Relaxed structures: CaCd on amorphous ZrO2

The learned potential PET-MAD made the oxide and the electrode by melting and quenching. DFT then relaxed the atoms toward forces of 0.1 eV/Å.

A periodic stack of oxide and electrode (Ca19Cd18O84Zr42), relaxed in r2SCAN:
163
Lattice="10.5 0 0 0 10.5 0 0 0 24.8294" pbc="T T T"
O 10.379 8.318 0.017
Zr 4.076 10.473 0.246
Zr 7.865 2.015 0.4
Zr 3.523 3.357 0.517
O 10.415 5.16 0.546
Zr 6.919 8.632 0.498
O 5.779 6.839 0.87
O 7.398 0.041 1
O 7.297 4.008 0.956
O 1.688 2.674 1.174
Zr 9.705 6.801 1.236
O 2.278 10.261 1.192
O 9.615 2.574 1.393
O 4.519 1.607 1.563
O 2.596 7.614 1.59
O 5.134 9.238 1.663
O 3.923 4.791 1.892
O 10.411 10.452 1.873
O 8.162 8.368 2.191
Zr 4.355 7.39 2.292
O 7.419 1.904 2.588
O 8.568 5.841 2.793
Zr 1.629 9.036 2.75
Zr 8.51 10.464 2.791
Zr 0.754 1.979 2.892
Zr 8.444 3.763 2.868
O 0.124 7.664 2.908
Zr 5.441 1.245 3.312
O 10.326 3.692 3.64
O 3.49 8.784 3.729
O 2.446 2.91 3.906
O 5.507 3.143 3.935
Zr 3.687 4.539 3.874
O 1.51 0.329 3.96
O 5.035 6.297 4.01
O 6.718 10.307 3.979
Zr 8.945 7.345 4.143
O 2.305 5.859 4.325
O 9.169 9.446 4.569
O 4.106 0.874 4.938
O 8.016 3.902 4.894
O 9.996 6.171 5.428
O 7.386 7.792 5.363
O 1.281 8.643 5.355
Zr 0.161 0.018 5.607
Zr 3.359 9.458 5.625
Zr 10.072 4.015 5.721
O 0.538 2.127 5.814
Zr 2.684 2.144 5.819
Zr 6.24 3.359 5.848
Zr 5.556 7.082 5.823
O 4.051 3.766 5.891
Zr 7.324 9.98 5.94
Zr 1.538 6.637 5.956
O 7.018 1.506 6.207
O 3.549 7.328 6.289
O 5.334 9.183 6.287
O 6.136 5.297 6.638
O 2.115 0.269 6.703
O 1.325 4.642 6.662
O 9.128 10.377 7.046
O 9.156 3.851 7.521
Ca 3.948 4.919 7.837
Ca 8.325 1.833 8.186
Ca 7.712 5.58 8.261
Cd 4.981 1.644 8.562
Ca 0.595 4.31 8.831
Ca 9.178 9.053 8.942
Ca 2.044 0.38 8.986
Ca 5.161 8.883 9.041
Cd 1.79 7.38 9.119
Cd 6.253 3.61 10.19
Cd 3.084 3.157 10.397
Cd 9.688 6.487 10.536
Cd 10.187 0.795 11.189
Ca 4.201 6.132 11.469
Cd 7.096 7.607 11.537
Cd 2.181 8.702 11.63
Ca 7.006 0.534 11.674
Cd 3.792 0.605 11.695
Cd 1.226 5.692 12.293
Ca 8.405 4.226 12.638
Cd 5.095 3.32 12.778
Ca 9.95 8.159 13.227
Ca 1.652 2.669 13.308
Ca 4.691 8.832 13.758
Cd 9.513 0.925 14.037
Cd 6.738 6.58 14.469
Cd 1.849 9.86 14.45
Cd 4.36 1.331 14.584
Cd 7.578 9.386 14.704
Ca 2.189 6.364 15.32
Cd 9.392 5.7 15.453
Cd 10.045 2.964 15.981
Ca 5.247 4.287 16.063
Ca 6.899 1.297 16.609
Ca 2.485 1.461 16.992
Ca 10.312 8.2 17.34
Ca 5.988 8.215 17.404
O 1.922 6.572 17.578
O 6.148 3.137 17.685
Zr 0.698 4.866 18.13
O 8.133 8.292 18.334
O 6.268 10.303 18.356
O 8.259 1.5 18.519
O 1.564 2.892 18.612
O 10.304 10.193 18.632
O 9.946 6.303 18.71
O 4.088 8.633 18.684
O 3.838 1.48 18.858
Zr 10.349 1.884 19.138
O 4.447 5.45 19.155
Zr 3.034 6.953 19.222
Zr 7.198 3.142 19.316
Zr 8.126 10.08 19.312
Zr 3.453 3.477 19.503
Zr 4.726 10.364 19.707
O 9.444 3.505 19.894
O 1.902 5.058 19.87
Zr 8.45 6.86 19.853
O 7.408 5.054 19.963
O 1.661 8.099 20.257
O 6.42 7.384 20.404
O 5.368 3.511 20.483
O 1.297 1.182 20.551
Zr 0.532 9.778 20.587
O 9.337 0.668 20.808
O 9.205 8.521 20.804
O 6.79 10.136 20.93
Zr 5.589 5.647 21.044
O 7.432 2.329 21.325
O 4.253 8.981 21.329
O 4.527 1.072 21.455
O 3.048 3.27 21.546
O 3.534 6.386 21.46
Zr 8.768 4.066 21.84
O 8.943 6.138 21.81
Zr 1.984 5.047 22.117
Zr 2.557 1.171 22.224
Zr 2.496 8.36 22.206
Zr 6.022 8.583 22.174
Zr 8.154 0.593 22.439
O 0.243 4.098 22.372
Zr 5.434 2.645 22.462
O 6.785 4.503 22.502
O 0.307 9.417 22.624
O 1.067 6.837 22.691
O 5.787 6.733 22.888
Zr 9.619 7.72 22.935
O 7.853 9.051 23.206
O 6.666 1.49 23.61
O 1.107 1.572 23.615
O 2.662 9.896 23.574
O 8.854 3.152 23.674
O 3.91 1.744 23.886
O 4.969 4.072 24.047
O 2.251 4.298 24.017
O 5.376 9.331 23.965
O 9.238 0.66 24.148
Zr 0.337 3.416 24.477
Zr 6.505 5.379 24.46
O 8.194 6.841 24.562
Zr 0.592 10.311 24.624

A periodic stack of oxide and electrode (Ca19Cd18O84Zr42), relaxed in r2SCAN:
163
Lattice="10.5 0 0 0 10.5 0 0 0 24.3312" pbc="T T T"
Zr 7.778 2.41 0.089
O 4.561 9.996 0.148
O 0.826 0.37 0.229
Zr 3.786 8.172 0.256
Zr 1.595 5.366 0.361
Zr 2.151 1.971 0.516
O 8.48 0.534 0.679
O 5.928 1.554 0.727
O 6.466 4.262 0.88
O 4.689 6.431 1.025
O 7.941 6.74 1.057
O 1.921 7.3 1.08
O 6.747 9.03 1.283
Zr 4.822 3.342 1.605
O 2.623 3.997 1.61
Zr 8.723 4.99 1.739
O 9.512 8.95 1.699
O 3.586 1.306 1.922
Zr 10.002 0.523 1.974
O 8.689 2.786 1.964
O 0.238 5.17 2.035
Zr 5.351 10.451 2.176
O 0.974 1.976 2.255
O 4.189 8.712 2.349
Zr 0.698 7.854 2.691
Zr 7.762 8.165 2.941
O 1.048 9.803 3.041
Zr 4.308 6.67 3.132
O 5.968 2.146 3.182
O 4.684 4.544 3.313
O 6.309 6.835 3.293
Zr 1.14 3.752 3.506
O 7.839 4.701 3.511
O 9.51 7.204 3.518
O 9.097 0.772 3.745
O 6.736 9.829 3.712
Zr 2.283 0.806 3.772
O 2.351 7.245 3.793
Zr 7.955 2.655 3.93
O 2.8 2.774 4.15
O 4.254 0.595 4.517
O 9.907 3.222 4.586
Zr 4.714 2.765 4.756
O 1.625 5.015 4.962
Zr 6.755 5.724 5.046
O 4.597 6.481 5.28
O 7.45 7.863 5.341
O 6.442 3.718 5.437
Zr 10.197 1.2 5.589
Zr 7.389 10.017 5.703
O 7.872 1.511 5.784
Zr 2.406 6.765 5.818
O 1.678 0.425 5.854
O 8.56 5.483 6.1
O 9.449 9.709 6.164
Ca 0.104 4.591 6.487
O 0.517 7.177 6.478
O 3.093 8.644 6.468
Zr 3.706 0.226 6.558
O 4.283 2.254 6.651
Zr 8.929 7.431 6.721
O 5.687 10.025 6.852
O 10.139 2.434 7.194
Ca 7.858 3.246 7.215
Ca 5.125 7.774 7.22
Ca 1.008 9.222 7.435
Ca 4.228 3.302 8.606
Cd 6.948 5.814 8.737
Cd 2.146 5.646 8.868
Ca 6.11 0.045 9.139
Ca 0.366 2.224 9.272
Cd 8.423 8.372 9.453
Cd 3.033 0.333 9.655
Cd 3.425 7.907 10.125
Cd 7.28 3.308 10.304
Ca 9.742 5.656 10.66
Ca 0.529 9.237 11.161
Cd 2.034 4.048 11.403
Cd 4.562 2.141 11.646
Ca 5.473 5.476 11.821
Cd 9.848 2.843 12.198
Ca 7.419 0.972 12.331
Cd 7.801 8.121 12.422
Cd 2.361 6.692 12.528
Ca 4.532 9.243 12.771
Ca 1.938 1.5 13.498
Cd 8.232 5.147 13.499
Cd 9.794 10.265 13.757
Cd 3.489 4.274 14.061
Cd 10.376 7.388 14.078
Cd 0.619 4.511 14.383
Cd 5.211 1.797 14.581
Ca 8.821 2.199 15.602
Ca 7.25 9.252 15.635
Cd 3.922 10.073 15.834
Ca 6.12 4.685 16.105
Ca 0.88 9.744 16.261
Ca 2.282 6.547 16.362
Ca 2.702 2.917 17.056
O 7.72 0.44 17.2
O 7.617 3.191 17.216
O 7.766 8.319 17.635
Zr 6.141 1.709 17.681
O 5.476 6.435 17.652
O 4.86 3.503 17.805
O 2.53 4.962 18.09
O 0.929 7.089 18.153
Zr 4.731 8.531 18.349
O 9.097 5.457 18.386
O 0.28 9.964 18.461
O 5.162 0.041 18.562
Zr 8.658 9.859 18.712
O 0.129 3.39 18.779
Zr 4.404 5.229 18.864
Zr 7.608 6.752 18.908
O 2.532 1.733 18.955
Zr 8.503 3.558 19.007
Zr 0.675 5.352 19.18
Zr 1.76 8.636 19.244
O 9.113 1.424 19.337
O 6.73 4.908 19.539
O 6.629 2.235 19.625
O 3.483 7.172 19.678
Zr 0.672 1.444 19.787
O 6.042 7.768 19.935
Zr 3.828 0.57 20.024
O 8.831 7.848 20.111
O 7.444 10.079 20.264
O 2.022 10.31 20.649
O 4.345 4.804 20.898
O 1.891 5.15 20.906
O 9.798 5.353 20.916
O 1.09 7.663 20.997
O 8.392 3.287 21.085
Zr 6.098 3.648 21.151
O 10.162 0.274 21.331
O 4.285 2.317 21.339
O 1.037 2.731 21.312
Zr 8.248 1.16 21.384
Zr 2.963 6.809 21.631
Zr 6.375 8.771 21.629
O 4.908 10.195 21.644
Zr 9.765 7.174 21.874
Zr 2.803 3.621 22.043
Zr 9.986 3.909 22.461
O 6.599 2.128 22.57
O 6.517 4.963 22.562
Zr 1.161 10.06 22.665
O 7.719 7.528 22.829
O 7.43 10.161 22.788
O 5.034 7.52 22.929
O 2.701 1.008 23.047
O 9.239 2.028 23.044
O 2.528 8.47 22.965
Zr 4.843 1.104 23.218
O 3.022 5.477 23.214
O 10.107 8.746 23.198
O 0.115 5.867 23.323
O 1.253 3.501 23.688
O 3.974 2.942 23.96
Zr 6.372 6.158 24.04
O 8.784 4.255 24.122
Zr 8.338 9.078 24.273

A periodic stack of oxide and electrode (Ca19Cd18O84Zr42), relaxed in r2SCAN:
163
Lattice="10.5 0 0 0 10.5 0 0 0 25.5102" pbc="T T T"
O 2.623 0.276 0.49
Zr 6.973 5.523 0.539
Zr 3.798 7.168 0.475
O 4.966 8.894 0.533
Zr 8.822 8.979 0.472
O 1.133 2.541 0.608
Zr 9.881 3.715 0.57
O 8.565 2.112 0.847
Zr 6.511 2.187 0.962
O 2.021 8.082 1.029
O 0.013 10.359 1.127
O 7.362 7.67 1.312
O 0.814 4.889 1.413
O 5.238 6.092 1.481
O 9.901 7.709 1.583
O 5.358 0.704 1.72
O 3.226 3.777 1.764
O 6.263 3.958 1.919
O 7.968 10.064 1.948
O 8.47 5.224 1.99
Zr 1.925 9.82 2.143
Zr 1.102 6.602 2.326
Zr 6.027 9.284 2.332
Zr 9.444 1.072 2.545
O 3.262 6.663 2.617
O 9.929 3.093 2.748
Zr 1.579 3.222 2.977
Zr 4.469 4.834 2.963
Zr 8.399 7.106 3.115
O 1.212 1.014 3.217
O 7.54 1.893 3.25
O 3.827 9.537 3.2
Zr 7.81 3.922 3.511
O 6.307 7.789 3.696
O 10.261 6.527 3.79
O 1.471 8.445 3.772
O 1.816 5.016 3.91
O 3.622 2.736 4.092
O 5.892 4.072 4.288
O 6.175 10.323 4.279
Zr 4.275 0.827 4.424
O 9.43 0.63 4.525
O 7.955 5.686 4.532
Zr 3.425 7.568 4.533
O 8.696 8.359 4.769
O 4.257 5.745 4.937
O 0.977 2.964 5.063
Zr 7.613 1.301 5.37
Zr 0.124 7.824 5.371
Zr 0.721 0.979 5.545
O 8.111 3.319 5.528
O 2.757 0.385 5.63
Zr 6.708 8.616 5.596
O 5.504 1.785 5.805
Zr 4.783 3.718 5.928
Zr 1.289 4.804 5.958
O 2.035 7.053 5.96
O 4.585 8.412 5.99
O 10.088 6.037 6.361
Zr 8.059 5.223 6.534
O 0.419 9.535 6.492
O 7.498 10.183 6.6
O 7.052 7.01 6.761
O 3.012 4.261 6.906
O 6.106 4.537 7.265
Ca 2.687 9.402 7.356
Ca 4.96 6.582 7.533
Cd 9.984 2.454 7.919
Ca 9.194 9.935 8.054
Cd 5.36 0.82 8.422
Ca 2.612 3.221 8.908
Cd 9.758 4.933 9.19
Ca 6.493 3.765 9.465
Cd 6.488 8.835 9.759
Cd 0.962 0.564 10.046
Cd 4.76 6.805 10.873
Ca 1.457 6.712 10.963
Ca 4.064 10.395 10.997
Ca 8.108 6.641 11.505
Ca 0.043 3.191 11.743
Cd 3.761 4.274 11.933
Ca 8.89 10.245 12.125
Cd 1.443 9.65 12.519
Cd 6.059 9.395 13.207
Cd 5.992 5.462 13.688
Cd 10.464 7.503 13.849
Ca 2.722 1.746 13.864
Ca 6.522 2.255 13.88
Cd 1.742 4.803 14.11
Ca 3.407 7.59 14.072
Ca 9.111 4.825 14.71
Cd 9.929 1.636 14.758
Cd 7.712 7.752 14.913
Cd 1.675 9.804 15.563
Cd 4.022 4.695 15.819
Ca 5.258 10.023 16.467
Cd 7.992 2.666 16.817
Ca 1.605 2.523 17.094
Ca 9.275 9.643 17.12
Ca 1.338 6.137 17.271
Cd 5.11 2.618 17.424
Ca 6.564 5.883 17.488
O 0.953 4.125 18.407
O 2.425 7.557 18.601
O 5.051 9.714 18.693
O 0.285 9.839 18.821
O 8.155 10.217 19.034
O 6.565 7.702 19.223
O 10.364 6.581 19.268
Zr 9.788 4.519 19.398
O 4.793 6.012 19.364
Zr 4.188 7.98 19.394
O 7.676 4.928 19.459
O 8.904 2.449 19.648
Zr 4.035 0.876 19.668
Zr 3.906 4.137 19.714
Zr 0.95 8.175 19.879
Zr 9.787 0.511 20.205
Zr 6.916 2.723 20.155
Zr 6.757 9.555 20.198
O 2.786 9.745 20.306
O 5.881 0.95 20.504
Zr 6.601 6.197 20.642
O 3.085 2.367 20.651
O 5.606 4.13 20.923
O 2.613 4.82 21.149
O 0.52 1.572 21.301
O 10.319 4.262 21.311
O 4.933 8.598 21.264
O 10.354 9.253 21.255
O 2.22 7.486 21.569
O 7.384 8.076 21.685
O 8.24 0.194 21.815
Zr 1.589 3.1 21.949
O 5.157 6.232 22.195
O 7.169 2.718 22.343
O 7.748 5.408 22.287
Zr 3.024 9.228 22.332
Zr 9.049 8.833 22.725
Zr 2.965 5.899 22.889
Zr 9.693 5.272 23.048
Zr 6.024 4.398 23.108
O 10.058 7.166 23.058
Zr 5.806 8.004 23.278
O 4.027 4.116 23.382
O 1.251 4.711 23.444
O 4.755 9.929 23.417
O 1.702 10.025 23.525
Zr 8.137 1.459 23.555
O 2.134 2.166 23.729
O 3.678 7.696 23.801
O 9.831 2.486 24.097
O 9.502 10.26 24.234
O 7.605 8.54 24.261
O 5.984 6.304 24.476
Zr 0.844 0.854 24.735
O 6.682 0.877 24.809
O 6.782 3.746 24.914
O 9.019 5.161 24.949
O 2.981 5.597 25.11
Zr 4.52 0.301 25.216
Zr 2.898 3.529 25.171
O 4.522 2.333 25.392
